Relaxed structures from a DFT study of (CH3)3CNH adsorbed on Mo(111)

They can include metastable forms and reference structures, such as a clean host or a free molecule. Learned potentials proposed many of the starting structures, and made any amorphous part.

A slab (C4H10Mo84N), relaxed in rev-vdW-DF2 with the first 42 atoms held:
99
Lattice="11.7814 0 0 -5.8907 10.203 0 0 0 27.5" pbc="T T F"
Mo 9.257 0.486 6
Mo 1.683 1.943 6
Mo 5.891 3.401 6
Mo -1.683 4.859 6
Mo 2.525 6.316 6
Mo 6.732 7.774 6
Mo -0.841 9.231 6
Mo 6.732 0.972 6.909
Mo -0.841 2.429 6.909
Mo 3.366 3.887 6.909
Mo 7.574 5.344 6.909
Mo 0 6.802 6.909
Mo 4.208 8.26 6.909
Mo -3.366 9.717 6.909
Mo 0 0 7.818
Mo 4.208 1.458 7.818
Mo 8.415 2.915 7.818
Mo 0.842 4.373 7.818
Mo 5.049 5.83 7.818
Mo -2.525 7.288 7.818
Mo 1.683 8.745 7.818
Mo 9.257 0.486 8.727
Mo 1.683 1.943 8.727
Mo 5.891 3.401 8.727
Mo -1.683 4.859 8.727
Mo 2.525 6.316 8.727
Mo 6.732 7.774 8.727
Mo -0.841 9.231 8.727
Mo 6.732 0.972 9.636
Mo -0.841 2.429 9.636
Mo 3.366 3.887 9.636
Mo 7.574 5.344 9.636
Mo 0 6.802 9.636
Mo 4.208 8.26 9.636
Mo -3.366 9.717 9.636
Mo 0 0 10.545
Mo 4.208 1.458 10.545
Mo 8.415 2.915 10.545
Mo 0.842 4.373 10.545
Mo 5.049 5.83 10.545
Mo -2.525 7.288 10.545
Mo 1.683 8.745 10.545
Mo 9.257 0.486 11.468
Mo 1.684 1.944 11.469
Mo 5.889 3.403 11.466
Mo -1.684 4.857 11.466
Mo 2.523 6.316 11.468
Mo 6.73 7.777 11.46
Mo -0.843 9.233 11.463
Mo 6.731 0.963 12.397
Mo -0.845 2.42 12.404
Mo 3.368 3.888 12.408
Mo 7.567 5.335 12.392
Mo 0.001 6.8 12.395
Mo 4.194 8.261 12.355
Mo -3.37 9.72 12.388
Mo 4.2 1.459 13.292
Mo 8.406 2.918 13.296
Mo 0.838 4.365 13.297
Mo 5.034 5.846 13.296
Mo -2.524 7.279 13.288
Mo 1.689 8.743 13.289
Mo 5.871 10.194 13.302
Mo 6.729 7.766 14.201
Mo 9.243 0.47 14.282
Mo 1.665 1.934 14.293
Mo 5.874 3.402 14.285
Mo -1.693 4.853 14.287
Mo 2.53 6.324 14.27
Mo -0.842 9.231 14.279
Mo 6.725 0.962 15.029
Mo -0.856 2.409 15.033
Mo 3.374 3.907 15.037
Mo 7.538 5.358 15.025
Mo 0.005 6.797 15.021
Mo -3.384 9.698 15.014
Mo 4.197 8.26 15.068
Mo 4.192 1.453 15.739
Mo 8.4 2.919 15.74
Mo 0.825 4.358 15.74
Mo -2.529 7.288 15.735
Mo 0.019 -0.001 15.765
Mo 5.059 5.882 15.808
Mo 1.57 8.752 15.796
N 4.945 7.732 17.06
H 5.96 7.865 17.208
H 2.302 7.442 17.554
H 2.725 9.25 17.708
C 2.791 8.235 18.171
C 4.266 7.884 18.382
H 3.873 5.75 18.601
H 4.875 9.965 18.597
H 2.244 8.284 19.124
C 4.377 6.561 19.154
C 4.946 9.017 19.16
H 5.434 6.282 19.287
H 6.011 8.792 19.326
H 3.913 6.637 20.15
H 4.471 9.17 20.141

A slab (C4H10Mo84N), relaxed in rev-vdW-DF2 with the first 42 atoms held:
99
Lattice="11.7814 0 0 -5.8907 10.203 0 0 0 27.5" pbc="T T F"
Mo 9.257 0.486 6
Mo 1.683 1.943 6
Mo 5.891 3.401 6
Mo -1.683 4.859 6
Mo 2.525 6.316 6
Mo 6.732 7.774 6
Mo -0.841 9.231 6
Mo 6.732 0.972 6.909
Mo -0.841 2.429 6.909
Mo 3.366 3.887 6.909
Mo 7.574 5.344 6.909
Mo 0 6.802 6.909
Mo 4.208 8.26 6.909
Mo -3.366 9.717 6.909
Mo 0 0 7.818
Mo 4.208 1.458 7.818
Mo 8.415 2.915 7.818
Mo 0.842 4.373 7.818
Mo 5.049 5.83 7.818
Mo -2.525 7.288 7.818
Mo 1.683 8.745 7.818
Mo 9.257 0.486 8.727
Mo 1.683 1.943 8.727
Mo 5.891 3.401 8.727
Mo -1.683 4.859 8.727
Mo 2.525 6.316 8.727
Mo 6.732 7.774 8.727
Mo -0.841 9.231 8.727
Mo 6.732 0.972 9.636
Mo -0.841 2.429 9.636
Mo 3.366 3.887 9.636
Mo 7.574 5.344 9.636
Mo 0 6.802 9.636
Mo 4.208 8.26 9.636
Mo -3.366 9.717 9.636
Mo 0 0 10.545
Mo 4.208 1.458 10.545
Mo 8.415 2.915 10.545
Mo 0.842 4.373 10.545
Mo 5.049 5.83 10.545
Mo -2.525 7.288 10.545
Mo 1.683 8.745 10.545
Mo 9.255 0.488 11.466
Mo 1.682 1.942 11.466
Mo 5.889 3.401 11.468
Mo -1.685 4.862 11.46
Mo 2.523 6.318 11.463
Mo 6.733 7.774 11.468
Mo -0.841 9.232 11.469
Mo 6.734 0.973 12.407
Mo -0.848 2.42 12.392
Mo 3.367 3.885 12.394
Mo 7.56 5.346 12.355
Mo -0.004 6.804 12.388
Mo 4.207 8.251 12.396
Mo -3.37 9.708 12.404
Mo 11.773 0.003 13.296
Mo 4.204 1.45 13.296
Mo 8.4 2.93 13.296
Mo 0.842 4.364 13.288
Mo 5.056 5.827 13.289
Mo -2.545 7.278 13.303
Mo 1.676 8.747 13.292
Mo -1.687 4.851 14.203
Mo 9.24 0.486 14.285
Mo 1.672 1.938 14.286
Mo 5.896 3.409 14.269
Mo 2.524 6.316 14.279
Mo 6.718 7.757 14.283
Mo -0.859 9.222 14.292
Mo 6.74 0.991 15.036
Mo -0.877 2.442 15.025
Mo 3.371 3.882 15.021
Mo -0.018 6.783 15.014
Mo 4.201 8.249 15.028
Mo -3.381 9.697 15.032
Mo 7.563 5.344 15.071
Mo 11.766 0.003 15.739
Mo 4.191 1.442 15.739
Mo 0.837 4.373 15.735
Mo 1.668 8.74 15.739
Mo 8.425 2.965 15.808
Mo 4.936 5.837 15.796
Mo -2.505 7.29 15.765
N 8.304 4.808 17.065
H -2.465 4.946 17.22
H 5.65 4.517 17.549
H 6.089 6.321 17.713
C 6.146 5.303 18.171
C 7.618 4.942 18.384
H 7.219 2.803 18.565
H -3.546 7.016 18.637
C 7.718 3.606 19.136
H 5.596 5.352 19.123
C -3.483 6.059 19.184
H 8.774 3.324 19.277
H -2.42 5.825 19.354
H 7.243 3.667 20.128
H 7.817 6.196 20.165

A slab (C4H10Mo84N), relaxed in rev-vdW-DF2 with the first 42 atoms held:
99
Lattice="11.7814 0 0 -5.8907 10.203 0 0 0 27.5" pbc="T T F"
Mo 9.257 0.486 6
Mo 1.683 1.943 6
Mo 5.891 3.401 6
Mo -1.683 4.859 6
Mo 2.525 6.316 6
Mo 6.732 7.774 6
Mo -0.841 9.231 6
Mo 6.732 0.972 6.909
Mo -0.841 2.429 6.909
Mo 3.366 3.887 6.909
Mo 7.574 5.344 6.909
Mo 0 6.802 6.909
Mo 4.208 8.26 6.909
Mo -3.366 9.717 6.909
Mo 0 0 7.818
Mo 4.208 1.458 7.818
Mo 8.415 2.915 7.818
Mo 0.842 4.373 7.818
Mo 5.049 5.83 7.818
Mo -2.525 7.288 7.818
Mo 1.683 8.745 7.818
Mo 9.257 0.486 8.727
Mo 1.683 1.943 8.727
Mo 5.891 3.401 8.727
Mo -1.683 4.859 8.727
Mo 2.525 6.316 8.727
Mo 6.732 7.774 8.727
Mo -0.841 9.231 8.727
Mo 6.732 0.972 9.636
Mo -0.841 2.429 9.636
Mo 3.366 3.887 9.636
Mo 7.574 5.344 9.636
Mo 0 6.802 9.636
Mo 4.208 8.26 9.636
Mo -3.366 9.717 9.636
Mo 0 0 10.545
Mo 4.208 1.458 10.545
Mo 8.415 2.915 10.545
Mo 0.842 4.373 10.545
Mo 5.049 5.83 10.545
Mo -2.525 7.288 10.545
Mo 1.683 8.745 10.545
Mo 9.255 0.488 11.463
Mo 1.684 1.944 11.468
Mo 5.892 3.402 11.469
Mo -1.685 4.86 11.466
Mo 2.524 6.314 11.466
Mo 6.731 7.774 11.468
Mo -0.844 9.235 11.46
Mo 6.728 0.974 12.388
Mo -0.843 2.421 12.397
Mo 3.362 3.878 12.404
Mo 7.576 5.345 12.407
Mo -0.007 6.793 12.392
Mo 4.209 8.258 12.395
Mo -3.38 9.719 12.355
Mo 4.188 1.448 13.303
Mo 8.408 2.917 13.292
Mo 0.833 4.376 13.296
Mo 5.046 5.822 13.297
Mo -2.54 7.303 13.295
Mo 1.683 8.737 13.289
Mo -5.884 10.2 13.289
Mo -0.846 9.224 14.204
Mo 9.256 0.485 14.279
Mo 1.669 1.927 14.284
Mo 5.873 3.392 14.292
Mo -1.7 4.859 14.284
Mo 2.514 6.311 14.287
Mo 6.738 7.782 14.269
Mo 6.714 0.953 15.014
Mo -0.849 2.419 15.028
Mo 3.351 3.868 15.033
Mo 7.581 5.364 15.036
Mo -0.036 6.815 15.024
Mo 4.212 8.255 15.021
Mo -3.376 9.716 15.072
Mo 8.4 2.91 15.739
Mo 0.826 4.376 15.74
Mo 5.032 5.815 15.74
Mo 1.678 8.746 15.735
Mo 11.667 0.008 15.796
Mo 4.228 1.461 15.765
Mo -2.516 7.335 15.808
N -2.642 9.171 17.067
H -1.629 9.312 17.221
H 6.487 8.897 17.546
H 1.041 0.497 17.712
C -4.798 9.682 18.17
C -3.329 9.311 18.386
H 3.193 1.178 18.637
H -3.749 7.178 18.567
C -3.241 7.974 19.138
H -5.351 9.731 19.12
C 3.247 0.221 19.186
H -2.189 7.681 19.278
H -1.583 10.183 19.36
H -3.716 8.04 20.13
H 2.765 0.365 20.165

A slab (C4H10Mo84N), relaxed in rev-vdW-DF2 with the first 42 atoms held:
99
Lattice="11.7814 0 0 -5.8907 10.203 0 0 0 27.5" pbc="T T F"
Mo 9.257 0.486 6
Mo 1.683 1.943 6
Mo 5.891 3.401 6
Mo -1.683 4.859 6
Mo 2.525 6.316 6
Mo 6.732 7.774 6
Mo -0.841 9.231 6
Mo 6.732 0.972 6.909
Mo -0.841 2.429 6.909
Mo 3.366 3.887 6.909
Mo 7.574 5.344 6.909
Mo 0 6.802 6.909
Mo 4.208 8.26 6.909
Mo -3.366 9.717 6.909
Mo 0 0 7.818
Mo 4.208 1.458 7.818
Mo 8.415 2.915 7.818
Mo 0.842 4.373 7.818
Mo 5.049 5.83 7.818
Mo -2.525 7.288 7.818
Mo 1.683 8.745 7.818
Mo 9.257 0.486 8.727
Mo 1.683 1.943 8.727
Mo 5.891 3.401 8.727
Mo -1.683 4.859 8.727
Mo 2.525 6.316 8.727
Mo 6.732 7.774 8.727
Mo -0.841 9.231 8.727
Mo 6.732 0.972 9.636
Mo -0.841 2.429 9.636
Mo 3.366 3.887 9.636
Mo 7.574 5.344 9.636
Mo 0 6.802 9.636
Mo 4.208 8.26 9.636
Mo -3.366 9.717 9.636
Mo 0 0 10.545
Mo 4.208 1.458 10.545
Mo 8.415 2.915 10.545
Mo 0.842 4.373 10.545
Mo 5.049 5.83 10.545
Mo -2.525 7.288 10.545
Mo 1.683 8.745 10.545
Mo 9.255 0.487 11.467
Mo 1.683 1.942 11.465
Mo 5.89 3.401 11.468
Mo -1.686 4.857 11.461
Mo 2.522 6.319 11.463
Mo 6.73 7.773 11.468
Mo -0.841 9.23 11.466
Mo 6.731 0.972 12.403
Mo -0.844 2.42 12.391
Mo 3.367 3.885 12.398
Mo 7.559 5.336 12.356
Mo -0.009 6.805 12.391
Mo 4.206 8.253 12.395
Mo -3.366 9.705 12.405
Mo -0.002 0.002 13.295
Mo 4.197 1.454 13.296
Mo 8.398 2.927 13.301
Mo 0.843 4.374 13.29
Mo 5.055 5.825 13.291
Mo -2.545 7.273 13.296
Mo 1.678 8.746 13.291
Mo -1.687 4.855 14.207
Mo 9.242 0.497 14.294
Mo 1.674 1.942 14.286
Mo 5.881 3.415 14.288
Mo 2.526 6.316 14.278
Mo 6.732 7.754 14.266
Mo -0.855 9.234 14.282
Mo 6.724 0.984 15.031
Mo -0.852 2.447 15.023
Mo 3.364 3.888 15.032
Mo -0.036 6.8 15.015
Mo 4.209 8.257 15.02
Mo -3.37 9.684 15.034
Mo 7.564 5.34 15.075
Mo 11.763 0.005 15.738
Mo 4.194 1.442 15.743
Mo 0.837 4.375 15.737
Mo 1.669 8.739 15.737
Mo 8.43 2.89 15.766
Mo 4.936 5.854 15.796
Mo -2.534 7.238 15.807
N 8.441 5.592 17.07
H -2.458 5.076 17.223
H 6.071 6.812 17.544
H 5.827 4.971 17.713
C 6.245 5.902 18.169
C 7.748 5.713 18.388
H 7.585 3.555 18.638
H -3.649 7.853 18.57
H 5.71 6.059 19.118
C -3.467 6.926 19.142
C 7.982 4.427 19.188
H -2.381 6.817 19.283
H 9.057 4.266 19.363
H -3.935 7.037 20.132
H 7.479 4.468 20.166

A slab (C4H10Mo84N), relaxed in rev-vdW-DF2 with the first 42 atoms held:
99
Lattice="11.7814 0 0 -5.8907 10.203 0 0 0 27.5" pbc="T T F"
Mo 9.257 0.486 6
Mo 1.683 1.943 6
Mo 5.891 3.401 6
Mo -1.683 4.859 6
Mo 2.525 6.316 6
Mo 6.732 7.774 6
Mo -0.841 9.231 6
Mo 6.732 0.972 6.909
Mo -0.841 2.429 6.909
Mo 3.366 3.887 6.909
Mo 7.574 5.344 6.909
Mo 0 6.802 6.909
Mo 4.208 8.26 6.909
Mo -3.366 9.717 6.909
Mo 0 0 7.818
Mo 4.208 1.458 7.818
Mo 8.415 2.915 7.818
Mo 0.842 4.373 7.818
Mo 5.049 5.83 7.818
Mo -2.525 7.288 7.818
Mo 1.683 8.745 7.818
Mo 9.257 0.486 8.727
Mo 1.683 1.943 8.727
Mo 5.891 3.401 8.727
Mo -1.683 4.859 8.727
Mo 2.525 6.316 8.727
Mo 6.732 7.774 8.727
Mo -0.841 9.231 8.727
Mo 6.732 0.972 9.636
Mo -0.841 2.429 9.636
Mo 3.366 3.887 9.636
Mo 7.574 5.344 9.636
Mo 0 6.802 9.636
Mo 4.208 8.26 9.636
Mo -3.366 9.717 9.636
Mo 0 0 10.545
Mo 4.208 1.458 10.545
Mo 8.415 2.915 10.545
Mo 0.842 4.373 10.545
Mo 5.049 5.83 10.545
Mo -2.525 7.288 10.545
Mo 1.683 8.745 10.545
Mo 9.256 0.486 11.467
Mo 1.683 1.944 11.467
Mo 5.89 3.4 11.468
Mo -1.686 4.856 11.46
Mo 2.526 6.314 11.468
Mo 6.732 7.772 11.464
Mo -0.84 9.233 11.465
Mo 6.735 0.968 12.405
Mo -0.844 2.413 12.356
Mo 3.358 3.885 12.406
Mo 7.568 5.334 12.389
Mo 0.005 6.793 12.392
Mo 4.209 8.257 12.397
Mo -3.371 9.715 12.394
Mo 11.771 0.009 13.287
Mo 4.208 1.461 13.297
Mo 8.425 2.904 13.304
Mo 0.826 4.352 13.297
Mo 5.046 5.825 13.292
Mo -2.526 7.295 13.289
Mo 1.676 8.74 13.294
Mo -1.69 4.861 14.204
Mo 9.264 0.486 14.284
Mo 1.66 1.948 14.267
Mo 5.895 3.395 14.295
Mo 2.519 6.306 14.286
Mo 6.723 7.776 14.28
Mo -0.845 9.231 14.286
Mo 6.746 0.97 15.035
Mo 3.332 3.887 15.035
Mo 7.587 5.339 15.018
Mo -0.005 6.766 15.022
Mo 4.207 8.26 15.027
Mo -3.378 9.727 15.021
Mo -0.849 2.417 15.072
Mo 4.213 1.453 15.739
Mo 5.043 5.82 15.739
Mo -2.539 7.287 15.734
Mo 1.67 8.731 15.74
Mo 8.39 2.936 15.768
Mo 0.775 4.362 15.807
Mo 5.924 10.103 15.795
N -0.764 3.333 17.062
H -1.393 4.14 17.211
H 0.803 1.179 17.552
H 10.804 0.657 17.713
C -0.125 1.215 18.172
C -0.544 2.672 18.384
H 9.129 2.179 18.628
H 1.511 3.38 18.572
H 0.107 0.715 19.125
C 0.565 3.421 19.139
C 9.927 2.709 19.178
H 9.602 3.748 19.346
H 0.29 4.479 19.273
H 0.741 2.981 20.132
H 10.041 2.224 20.16
